Relaxed structures: ZnGeSb2

Biaxial strain was applied to ZnGeSb2 in the (001) plane. Positive strain is tensile. Indices refer to the conventional cell of the ordered crystal (I-42d). The atoms and the rest of the lattice relaxed, so that the only stress is the imposed one.

ZnGeSb2 (I-42d), relaxed in revPBE0 (VASP):
{"group": "I-42d", "cell": {"a": 6.166, "c": 12.207}, "sites": [["Ge", "4b", 0, 0, 0.5], ["Sb", "8d", 0.2496, 0.75, 0.125], ["Zn", "4a", 0, 0, 0]]}

ZnGeSb2 (I-42d), -3% biaxial strain in the (001) plane, relaxed in r2SCAN (our DFT code):
{"group": "I-42d", "cell": {"a": 5.935, "c": 12.496}, "sites": [["Ge", "4b", 0, 0, 0.5], ["Sb", "8d", 0.2438, 0.75, 0.125], ["Zn", "4a", 0, 0, 0]]}

ZnGeSb2 (I-42d), -3% biaxial strain in the (001) plane, relaxed in PBEsol (our DFT code):
{"group": "I-42d", "cell": {"a": 5.907, "c": 12.477}, "sites": [["Ge", "4b", 0, 0, 0.5], ["Sb", "8d", 0.242, 0.75, 0.125], ["Zn", "4a", 0, 0, 0]]}

ZnGeSb2 (I-42d), -3% biaxial strain in the (001) plane, relaxed in HSE06 (VASP):
{"group": "I-42d", "cell": {"a": 5.951, "c": 12.497}, "sites": [["Ge", "4b", 0, 0, 0.5], ["Sb", "8d", 0.2463, 0.75, 0.125], ["Zn", "4a", 0, 0, 0]]}

ZnGeSb2 (I-42d), -3% biaxial strain in the (001) plane, relaxed in revPBE0 (VASP):
{"group": "I-42d", "cell": {"a": 5.98, "c": 12.534}, "sites": [["Ge", "4b", 0, 0, 0.5], ["Sb", "8d", 0.2471, 0.75, 0.125], ["Zn", "4a", 0, 0, 0]]}

ZnGeSb2 (I-42d), -3% biaxial strain in the (001) plane, relaxed in LDA (CP2K):
{"group": "I-42d", "cell": {"a": 5.856, "c": 12.337}, "sites": [["Ge", "4b", 0, 0, 0.5], ["Sb", "8d", 0.2428, 0.75, 0.125], ["Zn", "4a", 0, 0, 0]]}

ZnGeSb2 (I-42d), -1.5% biaxial strain in the (001) plane, relaxed in r2SCAN (our DFT code):
{"group": "I-42d", "cell": {"a": 6.027, "c": 12.331}, "sites": [["Ge", "4b", 0, 0, 0.5], ["Sb", "8d", 0.2448, 0.75, 0.125], ["Zn", "4a", 0, 0, 0]]}

ZnGeSb2 (I-42d), -1.5% biaxial strain in the (001) plane, relaxed in PBEsol (our DFT code):
{"group": "I-42d", "cell": {"a": 5.999, "c": 12.296}, "sites": [["Ge", "4b", 0, 0, 0.5], ["Sb", "8d", 0.2431, 0.75, 0.125], ["Zn", "4a", 0, 0, 0]]}

ZnGeSb2 (I-42d), -1.5% biaxial strain in the (001) plane, relaxed in HSE06 (VASP):
{"group": "I-42d", "cell": {"a": 6.043, "c": 12.332}, "sites": [["Ge", "4b", 0, 0, 0.5], ["Sb", "8d", 0.2475, 0.75, 0.125], ["Zn", "4a", 0, 0, 0]]}

ZnGeSb2 (I-42d), -1.5% biaxial strain in the (001) plane, relaxed in LDA (CP2K):
{"group": "I-42d", "cell": {"a": 5.946, "c": 12.166}, "sites": [["Ge", "4b", 0, 0, 0.5], ["Sb", "8d", 0.2436, 0.75, 0.125], ["Zn", "4a", 0, 0, 0]]}

ZnGeSb2 (I-42d), +1.5% biaxial strain in the (001) plane, relaxed in r2SCAN (our DFT code):
{"group": "I-42d", "cell": {"a": 6.21, "c": 11.996}, "sites": [["Ge", "4b", 0, 0, 0.5], ["Sb", "8d", 0.247, 0.75, 0.125], ["Zn", "4a", 0, 0, 0]]}

ZnGeSb2 (I-42d), +1.5% biaxial strain in the (001) plane, relaxed in PBEsol (our DFT code):
{"group": "I-42d", "cell": {"a": 6.181, "c": 11.931}, "sites": [["Ge", "4b", 0, 0, 0.5], ["Sb", "8d", 0.2452, 0.75, 0.125], ["Zn", "4a", 0, 0, 0]]}

ZnGeSb2 (I-42d), +1.5% biaxial strain in the (001) plane, relaxed in HSE06 (VASP):
{"group": "I-42d", "cell": {"a": 6.227, "c": 11.982}, "sites": [["Ge", "4b", 0, 0, 0.5], ["Sb", "8d", 0.2497, 0.75, 0.625], ["Zn", "4a", 0, 0, 0]]}

ZnGeSb2 (I-42d), +1.5% biaxial strain in the (001) plane, relaxed in revPBE0 (VASP):
{"group": "I-42d", "cell": {"a": 6.258, "c": 11.979}, "sites": [["Ge", "4b", 0, 0, 0.5], ["Sb", "8d", 0.2488, 0.75, 0.625], ["Zn", "4a", 0, 0, 0]]}

ZnGeSb2 (I-42d), +1.5% biaxial strain in the (001) plane, relaxed in LDA (CP2K):
{"group": "I-42d", "cell": {"a": 6.127, "c": 11.823}, "sites": [["Ge", "4b", 0, 0, 0.5], ["Sb", "8d", 0.2454, 0.75, 0.125], ["Zn", "4a", 0, 0, 0]]}

ZnGeSb2 (I-42d), +3% biaxial strain in the (001) plane, relaxed in r2SCAN (our DFT code):
{"group": "I-42d", "cell": {"a": 6.302, "c": 11.823}, "sites": [["Ge", "4b", 0, 0, 0.5], ["Sb", "8d", 0.2482, 0.75, 0.125], ["Zn", "4a", 0, 0, 0]]}

ZnGeSb2 (I-42d), +3% biaxial strain in the (001) plane, relaxed in PBEsol (our DFT code):
{"group": "I-42d", "cell": {"a": 6.273, "c": 11.744}, "sites": [["Ge", "4b", 0, 0, 0.5], ["Sb", "8d", 0.2464, 0.75, 0.125], ["Zn", "4a", 0, 0, 0]]}

ZnGeSb2 (I-42d), +3% biaxial strain in the (001) plane, relaxed in HSE06 (VASP):
{"group": "I-42d", "cell": {"a": 6.319, "c": 11.808}, "sites": [["Ge", "4b", 0, 0, 0.5], ["Sb", "8d", 0.2483, 0.75, 0.625], ["Zn", "4a", 0, 0, 0]]}

ZnGeSb2 (I-42d), +3% biaxial strain in the (001) plane, relaxed in LDA (CP2K):
{"group": "I-42d", "cell": {"a": 6.218, "c": 11.645}, "sites": [["Ge", "4b", 0, 0, 0.5], ["Sb", "8d", 0.2464, 0.75, 0.125], ["Zn", "4a", 0, 0, 0]]}

ZnGeSb2 (I-42d), +3% biaxial strain in the (001) plane, other dimensions held, relaxed in r2SCAN (our DFT code):
{"group": "I-42d", "cell": {"a": 6.302, "c": 12.164}, "sites": [["Ge", "4b", 0, 0, 0.5], ["Sb", "8d", 0.2481, 0.75, 0.125], ["Zn", "4a", 0, 0, 0]]}

ZnGeSb2 (I-42d), +3% biaxial strain in the (001) plane, other dimensions held, relaxed in PBEsol (our DFT code):
{"group": "I-42d", "cell": {"a": 6.273, "c": 12.112}, "sites": [["Ge", "4b", 0, 0, 0.5], ["Sb", "8d", 0.2463, 0.75, 0.125], ["Zn", "4a", 0, 0, 0]]}

ZnGeSb2 (I-42d), +3% biaxial strain in the (001) plane, other dimensions held, relaxed in HSE06 (VASP):
{"group": "I-42d", "cell": {"a": 6.319, "c": 12.169}, "sites": [["Ge", "4b", 0, 0, 0.5], ["Sb", "8d", 0.2486, 0.75, 0.625], ["Zn", "4a", 0, 0, 0]]}

ZnGeSb2 (I-42d), +3% biaxial strain in the (001) plane, other dimensions held, relaxed in LDA (CP2K):
{"group": "I-42d", "cell": {"a": 6.218, "c": 11.996}, "sites": [["Ge", "4b", 0, 0, 0.5], ["Sb", "8d", 0.2461, 0.75, 0.125], ["Zn", "4a", 0, 0, 0]]}
